Relaxed surfaces of Ag6Ni16As7 (Fm-3m)

Miller indices refer to the conventional cell with roughly a = 11.5 Å. A slab's termination, or an adsorbate's site, needn't be the most stable one. Unless it was free, the lattice is the bulk crystal's, which may come from another functional.

A (111) slab (12 Ag, 14 As and 32 Ni atoms), relaxed in RPBE with the first 29 atoms held:
58
Lattice="8.2339 0 0 -4.1169 7.1308 0 0 0 26.5171" pbc="T T F"
Ag 0 1.663 5.953
Ag -2.677 6.299 5.953
Ag 2.677 6.299 5.953
Ni 2.823 1.63 6.184
Ni 5.411 1.63 6.184
Ni 4.117 3.871 6.184
Ni 0 4.754 6.305
As -1.984 3.609 7.044
As 1.984 3.609 7.044
As 0 7.044 7.044
Ni 4.117 2.377 8.244
Ni 0 3.219 8.352
Ni -1.329 5.521 8.352
Ni 1.329 5.521 8.352
Ag 1.553 0.896 8.473
Ag 6.681 0.896 8.473
Ag 4.117 5.338 8.473
Ni 4.117 0.142 9.764
Ni 2.182 3.494 9.764
Ni 6.052 3.494 9.764
Ni 0 4.754 10.506
Ni 0 0 10.602
As 0 2.377 10.554
As 4.117 2.377 10.554
As -2.058 5.942 10.554
As 2.058 5.942 10.554
Ni 2.182 1.26 11.344
Ni 6.052 1.26 11.344
Ni 4.117 4.612 11.344
Ag -1.552 3.858 12.642
Ag 1.552 3.858 12.642
Ag 0 6.546 12.642
Ni 0 1.515 12.774
Ni -2.805 6.373 12.774
Ni 2.805 6.373 12.774
Ni 4.117 2.377 12.951
As 2.057 1.188 13.949
As 6.177 1.188 13.949
As 4.117 4.755 13.949
Ni 0 0 14.996
Ag 0 3.03 15.044
Ag -1.493 5.616 15.044
Ag 1.493 5.616 15.044
Ni 4.117 0.826 15.106
Ni 2.774 3.152 15.106
Ni 5.46 3.152 15.106
Ni 1.965 1.134 16.508
Ni 6.269 1.134 16.508
Ni 4.117 4.862 16.508
Ni 4.117 2.377 17.238
Ni 0 4.754 17.208
As 0 0 17.427
As -2.05 3.57 17.396
As 2.05 3.57 17.396
As 0 7.121 17.396
Ni 0 2.313 17.646
Ni -2.114 5.974 17.646
Ni 2.114 5.974 17.646

A (111) slab with H added as an adsorbate (12 Ag, 14 As, 1 H and 32 Ni atoms), relaxed in RPBE with the first 29 atoms held:
59
Lattice="8.2339 0 0 -4.1169 7.1308 0 0 0 26.5171" pbc="T T F"
Ni 0 2.31 6.363
Ni -2.116 5.976 6.363
Ni 2.116 5.976 6.363
As 0 0 6.602
As -2.051 3.57 6.631
As 2.051 3.57 6.631
As 0 7.122 6.631
Ni 4.117 2.377 6.791
Ni 0 4.754 6.798
Ni 1.964 1.134 7.521
Ni 6.27 1.134 7.521
Ni 4.117 4.863 7.521
Ni 4.117 0.833 8.926
Ni 2.78 3.149 8.926
Ni 5.454 3.149 8.926
Ni 0 0 9.035
Ag 0 3.02 8.953
Ag -1.502 5.621 8.953
Ag 1.502 5.621 8.953
As 2.058 1.188 10.102
As 6.175 1.188 10.102
As 4.117 4.754 10.102
Ni 4.117 2.377 11.093
Ni 0 1.539 11.238
Ni -2.784 6.361 11.238
Ni 2.784 6.361 11.238
Ag -1.522 3.875 11.344
Ag 1.522 3.875 11.344
Ag 0 6.511 11.344
Ni 2.176 1.257 12.688
Ni 6.057 1.257 12.688
Ni 4.117 4.618 12.688
Ni 0 0 13.419
As 4.117 2.377 13.438
As 0 2.373 13.467
Ni 0 4.754 13.528
As -2.062 5.944 13.467
As 2.062 5.944 13.467
Ni 4.117 0.149 14.315
Ni 2.188 3.491 14.315
Ni 6.046 3.491 14.315
Ag 1.562 0.902 15.566
Ag 6.672 0.902 15.566
Ag 4.117 5.327 15.566
Ni 0 3.209 15.672
Ni -1.338 5.526 15.672
Ni 1.338 5.526 15.672
Ni 4.117 2.377 15.753
As -1.986 3.607 16.956
As 1.986 3.607 16.956
As 0 7.047 16.956
Ni 0 4.754 17.702
Ni 2.83 1.634 17.874
Ni 5.404 1.634 17.874
Ni 4.117 3.863 17.874
Ag 0 1.661 18.063
Ag -2.678 6.3 18.063
Ag 2.678 6.3 18.063
H 4.117 2.377 18.755

A (111) slab with H added as an adsorbate (12 Ag, 14 As, 1 H and 32 Ni atoms), relaxed in RPBE with the first 29 atoms held:
59
Lattice="8.2339 0 0 -4.1169 7.1308 0 0 0 26.5171" pbc="T T F"
Ni 0 2.31 6.363
Ni -2.116 5.976 6.363
Ni 2.116 5.976 6.363
As 0 0 6.602
As -2.051 3.57 6.631
As 2.051 3.57 6.631
As 0 7.122 6.631
Ni 4.117 2.377 6.791
Ni 0 4.754 6.798
Ni 1.964 1.134 7.521
Ni 6.27 1.134 7.521
Ni 4.117 4.863 7.521
Ni 4.117 0.833 8.926
Ni 2.78 3.149 8.926
Ni 5.454 3.149 8.926
Ni 0 0 9.035
Ag 0 3.02 8.953
Ag -1.502 5.621 8.953
Ag 1.502 5.621 8.953
As 2.058 1.188 10.102
As 6.175 1.188 10.102
As 4.117 4.754 10.102
Ni 4.117 2.377 11.093
Ni 0 1.539 11.238
Ni -2.784 6.361 11.238
Ni 2.784 6.361 11.238
Ag -1.522 3.875 11.344
Ag 1.522 3.875 11.344
Ag 0 6.511 11.344
Ni 2.188 1.256 12.681
Ni 6.046 1.256 12.681
Ni 4.117 4.602 12.663
Ni 0 0 13.386
As 0 2.38 13.452
As 4.117 2.372 13.461
Ni 0 4.771 13.533
As -2.053 5.957 13.469
As 2.053 5.957 13.469
Ni 2.182 3.497 14.293
Ni 6.052 3.497 14.293
Ni 4.117 0.17 14.375
Ag 4.117 5.344 15.52
Ag 1.54 0.871 15.558
Ag 6.693 0.872 15.557
Ni 0 3.2 15.652
Ni -1.342 5.521 15.692
Ni 1.343 5.521 15.692
Ni 4.117 2.474 15.806
As -2.024 3.575 16.903
As 2.024 3.574 16.902
As 0 6.992 17.046
Ni 0.001 4.677 17.685
Ni 2.818 1.611 17.83
Ni 5.416 1.611 17.83
Ni 4.117 3.919 17.918
Ag 0 1.693 18.065
Ag -2.654 6.317 18.127
Ag 2.654 6.318 18.127
H 4.116 5.18 18.928

A (111) slab with H added as an adsorbate (12 Ag, 14 As, 1 H and 32 Ni atoms), relaxed in RPBE with the first 29 atoms held:
59
Lattice="8.2339 0 0 -4.1169 7.1308 0 0 0 26.5171" pbc="T T F"
Ni 0 2.31 6.363
Ni -2.116 5.976 6.363
Ni 2.116 5.976 6.363
As 0 0 6.602
As -2.051 3.57 6.631
As 2.051 3.57 6.631
As 0 7.122 6.631
Ni 4.117 2.377 6.791
Ni 0 4.754 6.798
Ni 1.964 1.134 7.521
Ni 6.27 1.134 7.521
Ni 4.117 4.863 7.521
Ni 4.117 0.833 8.926
Ni 2.78 3.149 8.926
Ni 5.454 3.149 8.926
Ni 0 0 9.035
Ag 0 3.02 8.953
Ag -1.502 5.621 8.953
Ag 1.502 5.621 8.953
As 2.058 1.188 10.102
As 6.175 1.188 10.102
As 4.117 4.754 10.102
Ni 4.117 2.377 11.093
Ni 0 1.539 11.238
Ni -2.784 6.361 11.238
Ni 2.784 6.361 11.238
Ag -1.522 3.875 11.344
Ag 1.522 3.875 11.344
Ag 0 6.511 11.344
Ni 2.179 1.258 12.68
Ni 6.054 1.258 12.68
Ni 4.117 4.614 12.68
Ni 0 0 13.406
As 4.117 2.377 13.446
As 0 2.38 13.468
Ni 0 4.754 13.505
As -2.056 5.941 13.468
As 2.056 5.941 13.468
Ni 4.117 0.144 14.298
Ni 2.183 3.493 14.298
Ni 6.051 3.493 14.298
Ag 1.548 0.894 15.556
Ag 6.686 0.894 15.556
Ag 4.117 5.343 15.556
Ni 0 3.235 15.68
Ni -1.316 5.513 15.68
Ni 1.316 5.513 15.68
Ni 4.117 2.377 15.762
As -1.956 3.624 17.016
As 1.956 3.624 17.016
As 0 7.013 17.016
Ni 2.83 1.634 17.811
Ni 5.404 1.634 17.811
Ni 4.117 3.863 17.811
Ni 0 4.754 17.838
Ag 0 1.662 18.099
Ag -2.678 6.3 18.099
Ag 2.678 6.3 18.099
H 0 4.754 19.342

A (111) slab with Cl added as an adsorbate (12 Ag, 14 As, 1 Cl and 32 Ni atoms), relaxed in RPBE with the first 29 atoms held:
59
Lattice="8.2339 0 0 -4.1169 7.1308 0 0 0 26.5171" pbc="T T F"
Ni 0 2.31 6.363
Ni -2.116 5.976 6.363
Ni 2.116 5.976 6.363
As 0 0 6.602
As -2.051 3.57 6.631
As 2.051 3.57 6.631
As 0 7.122 6.631
Ni 4.117 2.377 6.791
Ni 0 4.754 6.798
Ni 1.964 1.134 7.521
Ni 6.27 1.134 7.521
Ni 4.117 4.863 7.521
Ni 4.117 0.833 8.926
Ni 2.78 3.149 8.926
Ni 5.454 3.149 8.926
Ni 0 0 9.035
Ag 0 3.02 8.953
Ag -1.502 5.621 8.953
Ag 1.502 5.621 8.953
As 2.058 1.188 10.102
As 6.175 1.188 10.102
As 4.117 4.754 10.102
Ni 4.117 2.377 11.093
Ni 0 1.539 11.238
Ni -2.784 6.361 11.238
Ni 2.784 6.361 11.238
Ag -1.522 3.875 11.344
Ag 1.522 3.875 11.344
Ag 0 6.511 11.344
Ni 2.175 1.256 12.691
Ni 6.059 1.256 12.691
Ni 4.117 4.619 12.691
As 4.117 2.377 13.448
Ni 0 0 13.45
As 0 2.372 13.458
Ni 0 4.754 13.541
As -2.063 5.945 13.458
As 2.063 5.945 13.458
Ni 4.117 0.156 14.307
Ni 2.194 3.487 14.307
Ni 6.04 3.487 14.307
Ag 1.565 0.903 15.58
Ag 6.669 0.903 15.58
Ag 4.117 5.324 15.58
Ni 0 3.195 15.658
Ni -1.35 5.533 15.658
Ni 1.35 5.533 15.658
Ni 4.117 2.377 15.797
As -2.029 3.582 16.878
As 2.029 3.582 16.878
As 0 7.097 16.878
Ni 0 4.754 17.633
Ni 2.792 1.612 17.931
Ni 5.442 1.612 17.931
Ni 4.117 3.906 17.931
Ag 0 1.668 18.06
Ag -2.672 6.297 18.06
Ag 2.672 6.297 18.06
Cl 4.117 2.377 19.727

A (111) slab with Cl added as an adsorbate (12 Ag, 14 As, 1 Cl and 32 Ni atoms), relaxed in RPBE with the first 29 atoms held:
59
Lattice="8.2339 0 0 -4.1169 7.1308 0 0 0 26.5171" pbc="T T F"
Ni 0 2.31 6.363
Ni -2.116 5.976 6.363
Ni 2.116 5.976 6.363
As 0 0 6.602
As -2.051 3.57 6.631
As 2.051 3.57 6.631
As 0 7.122 6.631
Ni 4.117 2.377 6.791
Ni 0 4.754 6.798
Ni 1.964 1.134 7.521
Ni 6.27 1.134 7.521
Ni 4.117 4.863 7.521
Ni 4.117 0.833 8.926
Ni 2.78 3.149 8.926
Ni 5.454 3.149 8.926
Ni 0 0 9.035
Ag 0 3.02 8.953
Ag -1.502 5.621 8.953
Ag 1.502 5.621 8.953
As 2.058 1.188 10.102
As 6.175 1.188 10.102
As 4.117 4.754 10.102
Ni 4.117 2.377 11.093
Ni 0 1.539 11.238
Ni -2.784 6.361 11.238
Ni 2.784 6.361 11.238
Ag -1.522 3.875 11.344
Ag 1.522 3.875 11.344
Ag 0 6.511 11.344
Ni 2.181 1.257 12.678
Ni 6.053 1.257 12.678
Ni 4.117 4.609 12.667
As 4.117 2.373 13.443
Ni 4.117 7.128 13.396
As 0 2.377 13.464
Ni 0 4.757 13.525
As -2.053 5.948 13.476
As 2.053 5.948 13.476
Ni 4.117 0.148 14.32
Ni 2.184 3.494 14.293
Ni 6.049 3.494 14.293
Ag 4.117 5.347 15.532
Ag 1.524 0.882 15.562
Ag 6.71 0.882 15.562
Ni 0 3.217 15.681
Ni -1.312 5.511 15.701
Ni 1.312 5.511 15.701
Ni 4.117 2.384 15.763
As -2.018 3.586 16.888
As 2.018 3.586 16.888
As 0 7.025 16.98
Ni 2.831 1.621 17.81
Ni 5.403 1.621 17.81
Ni 4.117 3.876 17.815
Ni 0 4.743 17.849
Ag -2.697 6.323 18.058
Ag 2.697 6.323 18.058
Ag 0 1.71 18.179
Cl 0 3.988 19.907

A (111) slab with Cl added as an adsorbate (12 Ag, 14 As, 1 Cl and 32 Ni atoms), relaxed in RPBE with the first 29 atoms held:
59
Lattice="8.2339 0 0 -4.1169 7.1308 0 0 0 26.5171" pbc="T T F"
Ni 0 2.31 6.363
Ni -2.116 5.976 6.363
Ni 2.116 5.976 6.363
As 0 0 6.602
As -2.051 3.57 6.631
As 2.051 3.57 6.631
As 0 7.122 6.631
Ni 4.117 2.377 6.791
Ni 0 4.754 6.798
Ni 1.964 1.134 7.521
Ni 6.27 1.134 7.521
Ni 4.117 4.863 7.521
Ni 4.117 0.833 8.926
Ni 2.78 3.149 8.926
Ni 5.454 3.149 8.926
Ni 0 0 9.035
Ag 0 3.02 8.953
Ag -1.502 5.621 8.953
Ag 1.502 5.621 8.953
As 2.058 1.188 10.102
As 6.175 1.188 10.102
As 4.117 4.754 10.102
Ni 4.117 2.377 11.093
Ni 0 1.539 11.238
Ni -2.784 6.361 11.238
Ni 2.784 6.361 11.238
Ag -1.522 3.875 11.344
Ag 1.522 3.875 11.344
Ag 0 6.511 11.344
Ni 2.185 1.262 12.677
Ni 6.054 1.273 12.681
Ni 4.13 4.606 12.681
As 2.051 5.938 13.446
Ni 4.113 7.129 13.382
As -0.011 2.37 13.466
As 4.121 2.379 13.466
Ni -0.026 4.739 13.535
As -2.07 5.936 13.466
Ni 4.104 0.142 14.282
Ni 2.175 3.483 14.282
Ni 6.016 3.473 14.393
Ag 6.708 0.885 15.547
Ag 4.12 5.366 15.547
Ag 1.52 0.878 15.584
Ni 1.323 5.518 15.632
Ni 0.014 3.191 15.692
Ni -1.346 5.547 15.692
Ni 3.983 2.3 15.829
As 2.052 3.585 16.872
As 0.014 7.116 16.872
As -1.956 3.624 16.98
Ni 0.065 4.792 17.658
Ni 5.453 1.638 17.822
Ni 4.145 3.904 17.822
Ni 2.851 1.646 17.999
Ag 2.648 6.283 18.029
Ag -0.056 1.689 18.094
Ag -2.682 6.238 18.094
Cl 1.943 1.122 19.965

A (111) slab (12 Ag, 14 As and 32 Ni atoms), relaxed in RPBE with the first 29 atoms held:
58
Lattice="8.2339 0 0 -4.1169 7.1308 0 0 0 26.5171" pbc="T T F"
Ni 0 2.31 6.363
Ni -2.116 5.976 6.363
Ni 2.116 5.976 6.363
As 0 0 6.602
As -2.051 3.57 6.631
As 2.051 3.57 6.631
As 0 7.122 6.631
Ni 4.117 2.377 6.791
Ni 0 4.754 6.798
Ni 1.964 1.134 7.521
Ni 6.27 1.134 7.521
Ni 4.117 4.863 7.521
Ni 4.117 0.833 8.926
Ni 2.78 3.149 8.926
Ni 5.454 3.149 8.926
Ni 0 0 9.035
Ag 0 3.02 8.953
Ag -1.502 5.621 8.953
Ag 1.502 5.621 8.953
As 2.058 1.188 10.102
As 6.175 1.188 10.102
As 4.117 4.754 10.102
Ni 4.117 2.377 11.093
Ni 0 1.539 11.238
Ni -2.784 6.361 11.238
Ni 2.784 6.361 11.238
Ag -1.522 3.875 11.344
Ag 1.522 3.875 11.344
Ag 0 6.511 11.344
Ni 2.182 1.26 12.678
Ni 6.052 1.26 12.678
Ni 4.117 4.611 12.678
Ni 0 0 13.394
As 4.117 2.377 13.448
As 0 2.375 13.468
Ni 0 4.754 13.529
As -2.06 5.943 13.468
As 2.06 5.943 13.468
Ni 4.117 0.146 14.315
Ni 2.185 3.492 14.315
Ni 6.049 3.492 14.315
Ag 1.547 0.893 15.549
Ag 6.687 0.893 15.549
Ag 4.117 5.345 15.549
Ni 0 3.216 15.679
Ni -1.331 5.523 15.679
Ni 1.331 5.523 15.679
Ni 4.117 2.377 15.77
As -1.981 3.61 16.984
As 1.981 3.61 16.984
As 0 7.042 16.984
Ni 0 4.754 17.723
Ni 2.825 1.631 17.835
Ni 5.409 1.631 17.835
Ni 4.117 3.869 17.835
Ag 0 1.661 18.073
Ag -2.678 6.3 18.073
Ag 2.678 6.3 18.073
